Relaxed structures from a DFT study of a free-standing (010) film of 6 cation layers cut from monoclinic (P21/c) ZrO2; with 4 H2O taken up on each face per 27 Å² cell

They can include metastable forms, forms that only their symmetry keeps from distorting, and reference structures, such as a clean host or a free molecule. Many lattices were held, and may come from another functional. Learned potentials proposed many of the starting structures, and made any amorphous part.

A film (16 H, 32 O and 12 Zr atoms), relaxed in r2SCAN+rVV10:
60
Lattice="5.1297 0 0 0.84 5.2242 0 0 0 34.9" pbc="T T F"
H 1.642 3.528 6.988
H 4.206 3.846 7.008
O 0.741 3.379 7.336
O 3.301 3.95 7.368
H 0.719 2.459 7.699
H 3.288 3.288 8.105
H 0.58 0.342 8.453
H 3.595 4.942 8.791
O 0.545 1.201 8.887
H 0.935 3.668 9.154
H 4.049 1.786 9.345
O 3.377 2.459 9.608
O 3.649 5.145 9.75
O 0.974 3.553 10.124
Zr 1.679 1.523 10.623
Zr 4.255 3.734 11.171
O 5.064 1.771 11.72
O 2.313 0.138 12.177
O 2.719 2.731 12.252
O 5.448 4.382 12.719
Zr 3.9 1.121 13.298
Zr 2.082 4.156 13.748
O 0.518 0.877 14.356
O 3.244 2.536 14.781
O 3.661 5.149 14.879
O 0.947 3.491 15.324
Zr 1.673 1.541 15.925
Zr 4.315 3.735 16.359
O 5.041 1.782 16.966
O 2.323 0.128 17.409
O 2.743 2.74 17.492
O 5.461 4.394 17.935
Zr 3.895 1.122 18.542
Zr 2.093 4.153 18.977
O 0.528 0.878 19.577
O 3.242 2.536 20.023
O 3.665 5.147 20.12
O 0.939 3.487 20.545
Zr 1.664 1.542 21.154
Zr 4.321 3.731 21.603
O 5.029 1.768 22.182
O 2.301 0.117 22.649
O 2.734 2.747 22.724
O 5.486 4.381 23.181
Zr 3.837 1.119 23.73
Zr 2.101 4.133 24.279
O 0.556 0.938 24.776
O 3.231 2.531 25.152
O 3.799 5.068 25.293
H 4.471 4.395 25.556
H 0.518 1.054 25.747
O 0.967 3.811 26.015
H 3.178 2.327 26.11
H 1.002 2.952 26.449
H 2.873 0.674 26.796
H 1.143 5.07 27.202
O 2.886 1.335 27.533
O 0.326 0.766 27.563
H 1.227 0.915 27.912
H 3.791 1.232 27.892

A film (16 H, 32 O and 12 Zr atoms), relaxed in r2SCAN+rVV10:
60
Lattice="5.1297 0 0 0.84 5.2242 0 0 0 35.4" pbc="T T F"
H 1.644 3.524 6.988
H 4.208 3.841 7.004
O 0.744 3.377 7.34
O 3.304 3.944 7.363
H 0.721 2.455 7.699
H 3.291 3.281 8.1
H 0.586 0.337 8.442
H 3.599 4.934 8.782
O 0.549 1.194 8.879
H 0.942 3.664 9.15
H 4.052 1.777 9.336
O 3.38 2.451 9.598
O 3.654 5.138 9.741
O 0.979 3.545 10.12
Zr 1.683 1.514 10.615
Zr 4.259 3.725 11.161
O 5.066 1.761 11.71
O 2.315 0.128 12.168
O 2.722 2.722 12.243
O 5.45 4.372 12.711
Zr 3.902 1.112 13.287
Zr 2.085 4.148 13.74
O 0.521 0.869 14.345
O 3.246 2.528 14.771
O 3.664 5.141 14.869
O 0.95 3.484 15.317
Zr 1.674 1.533 15.916
Zr 4.317 3.726 16.349
O 5.04 1.772 16.954
O 2.324 0.119 17.399
O 2.744 2.732 17.483
O 5.46 4.384 17.929
Zr 3.895 1.115 18.535
Zr 2.096 4.146 18.965
O 0.533 0.877 19.56
O 3.24 2.532 20.014
O 3.666 5.141 20.109
O 0.944 3.489 20.544
Zr 1.658 1.537 21.142
Zr 4.326 3.723 21.596
O 5.015 1.755 22.156
O 2.298 0.107 22.63
O 2.733 2.742 22.728
O 5.482 4.373 23.187
Zr 3.822 1.116 23.73
Zr 2.114 4.147 24.261
O 0.573 0.974 24.709
O 3.214 2.529 25.161
O 3.772 5.099 25.269
H 4.441 4.462 25.594
H 0.648 1.139 25.663
H 3.206 2.316 26.112
O 1.004 3.897 26.063
H 1.006 3.022 26.463
H 1.37 5.142 27.086
O 0.631 0.825 27.501
H 1.569 0.961 27.717
H 4.193 1.475 27.863
O 3.285 1.86 27.888
H 3.361 2.662 28.412

A film (16 H, 32 O and 12 Zr atoms), relaxed in r2SCAN+rVV10:
60
Lattice="5.1297 0 0 0.84 5.2242 0 0 0 35.9" pbc="T T F"
H 2.927 0.043 6.978
H 4.599 4.084 7.531
O 3.691 4.468 7.506
H 1.976 3.571 7.675
O 1.038 3.435 7.892
H 0.939 2.528 8.308
H 0.579 0.409 8.932
O 0.578 1.284 9.332
H 3.618 4.927 9.283
H 1.061 3.75 9.73
H 4.017 1.85 9.8
O 3.347 2.488 10.126
O 3.629 5.141 10.233
O 0.988 3.587 10.685
Zr 1.69 1.536 11.132
Zr 4.238 3.729 11.666
O 5.058 1.762 12.207
O 2.31 0.131 12.667
O 2.714 2.72 12.764
O 5.431 4.368 13.239
Zr 3.902 1.113 13.798
Zr 2.075 4.151 14.252
O 0.522 0.88 14.848
O 3.243 2.531 15.284
O 3.658 5.145 15.38
O 0.951 3.492 15.835
Zr 1.673 1.535 16.428
Zr 4.312 3.727 16.858
O 5.036 1.771 17.46
O 2.321 0.12 17.909
O 2.741 2.732 17.994
O 5.456 4.383 18.442
Zr 3.892 1.116 19.044
Zr 2.093 4.148 19.474
O 0.531 0.881 20.067
O 3.238 2.534 20.523
O 3.663 5.144 20.619
O 0.942 3.493 21.055
Zr 1.655 1.54 21.65
Zr 4.322 3.727 22.105
O 5.012 1.758 22.663
O 2.294 0.11 23.139
O 2.73 2.745 23.236
O 5.478 4.376 23.696
Zr 3.819 1.119 24.237
Zr 2.111 4.15 24.771
O 0.569 0.978 25.217
O 3.21 2.532 25.669
O 3.768 5.103 25.778
H 4.438 4.465 26.103
H 0.643 1.142 26.172
H 3.201 2.318 26.619
O 1 3.9 26.572
H 1.001 3.025 26.972
H 1.363 5.145 27.595
O 0.623 0.828 28.011
H 1.561 0.964 28.227
H 4.185 1.477 28.372
O 3.277 1.862 28.396
H 3.352 2.662 28.922

A film (16 H, 32 O and 12 Zr atoms), relaxed in r2SCAN+rVV10:
60
Lattice="5.1297 0 0 0.84 5.2242 0 0 0 36.6" pbc="T T F"
H 0.196 0.814 6.987
O 0.244 0.007 7.508
H 2.864 4.539 7.627
H 4.454 4.487 7.704
O 3.625 4.129 8.079
H 0.335 0.335 8.466
H 3.225 2.88 9.621
H 3.644 4.883 9.648
O 0.412 0.762 9.97
H 4.677 1.217 10.072
H 1.174 4.23 10.435
O 3.325 2.392 10.451
O 3.615 5.065 10.612
O 0.864 3.419 10.889
Zr 1.663 1.477 11.467
Zr 4.244 3.674 12.027
O 5.043 1.737 12.57
O 2.291 0.091 13.029
O 2.705 2.681 13.103
O 5.439 4.353 13.561
Zr 3.88 1.074 14.148
Zr 2.066 4.113 14.598
O 0.5 0.833 15.207
O 3.225 2.492 15.632
O 3.644 5.104 15.728
O 0.926 3.446 16.171
Zr 1.654 1.496 16.774
Zr 4.296 3.688 17.209
O 5.024 1.738 17.817
O 2.304 0.083 18.258
O 2.724 2.695 18.342
O 5.443 4.35 18.783
Zr 3.876 1.076 19.391
Zr 2.074 4.109 19.827
O 0.506 0.834 20.43
O 3.224 2.493 20.872
O 3.645 5.105 20.968
O 0.919 3.445 21.393
Zr 1.646 1.501 22.002
Zr 4.3 3.686 22.453
O 5.018 1.741 23.04
O 2.285 0.069 23.497
O 2.711 2.703 23.572
O 5.463 4.35 24.03
Zr 3.823 1.063 24.574
Zr 2.083 4.09 25.133
O 0.443 0.808 25.711
O 3.194 2.453 25.989
O 3.744 5.005 26.149
H 0.753 1.618 26.165
H 5.096 3.83 26.528
O 0.831 3.375 26.631
H 2.804 0.268 26.98
H 3.222 2.271 26.952
H 0.751 2.945 28.134
O 3.2 1.515 28.521
H 4.029 1.873 28.896
H 2.439 1.924 28.973
O 0.658 2.616 29.092
H 0.611 3.422 29.613

A film (16 H, 32 O and 12 Zr atoms), relaxed in r2SCAN+rVV10:
60
Lattice="5.1297 0 0 0.84 5.2242 0 0 0 35.4" pbc="T T F"
H 2.411 0.047 7.005
O 3.417 4.471 7.511
H 5.167 3.723 7.609
H 2.549 4.005 7.556
O 0.926 3.413 7.858
H 0.788 2.52 8.294
H 0.564 0.392 8.961
O 0.575 1.275 9.342
H 3.612 4.925 9.275
H 1.055 3.736 9.704
H 4.031 1.854 9.8
O 3.365 2.5 10.119
O 3.659 5.155 10.22
O 1.007 3.593 10.663
Zr 1.712 1.546 11.121
Zr 4.26 3.742 11.656
O 5.082 1.78 12.203
O 2.331 0.146 12.657
O 2.734 2.735 12.754
O 5.456 4.386 13.223
Zr 3.923 1.127 13.789
Zr 2.095 4.163 14.241
O 0.541 0.89 14.842
O 3.264 2.542 15.275
O 3.679 5.156 15.369
O 0.969 3.501 15.82
Zr 1.694 1.548 16.417
Zr 4.333 3.741 16.849
O 5.06 1.787 17.454
O 2.342 0.134 17.9
O 2.762 2.746 17.983
O 5.479 4.399 18.426
Zr 3.914 1.128 19.031
Zr 2.112 4.159 19.467
O 0.546 0.884 20.068
O 3.261 2.542 20.512
O 3.683 5.154 20.609
O 0.958 3.494 21.034
Zr 1.682 1.55 21.641
Zr 4.34 3.74 22.093
O 5.049 1.778 22.674
O 2.319 0.127 23.137
O 2.754 2.758 23.213
O 5.505 4.393 23.666
Zr 3.855 1.128 24.219
Zr 2.118 4.141 24.766
O 0.573 0.946 25.268
O 3.243 2.535 25.645
O 3.819 5.07 25.774
H 4.492 4.398 26.039
H 0.51 1.057 26.238
O 0.977 3.814 26.494
H 3.146 2.33 26.599
H 0.995 2.947 26.912
H 2.818 0.655 27.263
H 1.071 5.093 27.692
O 0.298 0.789 28.044
O 2.858 1.315 28.002
H 4.519 1.026 28.323
H 1.968 1.245 28.395

A film (16 H, 32 O and 12 Zr atoms), relaxed in r2SCAN+rVV10:
60
Lattice="5.1297 0 0 0.84 5.2242 0 0 0 36.3" pbc="T T F"
H 0.206 0.793 7.025
O 1.094 5.213 7.551
H 2.872 4.517 7.669
H 4.462 4.465 7.746
O 3.634 4.107 8.121
H 0.347 0.323 8.506
H 3.246 2.876 9.656
H 3.657 4.878 9.686
O 0.43 0.761 10.007
H 4.694 1.215 10.111
O 3.343 2.392 10.489
H 1.193 4.229 10.473
O 3.632 5.064 10.648
O 0.882 3.418 10.925
Zr 1.681 1.478 11.504
Zr 4.262 3.674 12.063
O 5.061 1.738 12.607
O 2.309 0.092 13.066
O 2.723 2.683 13.14
O 5.456 4.354 13.598
Zr 3.897 1.077 14.186
Zr 2.084 4.117 14.634
O 0.518 0.838 15.243
O 3.243 2.497 15.669
O 3.662 5.109 15.765
O 0.944 3.453 16.209
Zr 1.671 1.502 16.811
Zr 4.314 3.694 17.247
O 5.038 1.743 17.852
O 2.321 0.09 18.295
O 2.741 2.702 18.38
O 5.458 4.356 18.826
Zr 3.891 1.086 19.432
Zr 2.094 4.12 19.861
O 0.529 0.851 20.458
O 3.238 2.507 20.911
O 3.663 5.117 21.006
O 0.941 3.465 21.44
Zr 1.654 1.515 22.038
Zr 4.322 3.701 22.494
O 5.013 1.736 23.055
O 2.294 0.087 23.527
O 2.729 2.723 23.625
O 5.479 4.356 24.081
Zr 3.817 1.097 24.625
Zr 2.111 4.128 25.16
O 0.569 0.955 25.61
O 3.221 2.516 26.059
O 3.764 5.085 26.166
H 4.431 4.442 26.486
H 0.624 1.109 26.567
O 0.981 3.869 26.946
H 3.182 2.294 27.007
H 0.97 2.989 27.334
H 1.2 5.13 27.987
O 0.498 0.802 28.414
H 4.74 1.111 28.669
H 2.122 1.395 28.733
O 2.99 1.859 28.781
H 2.822 2.667 29.275
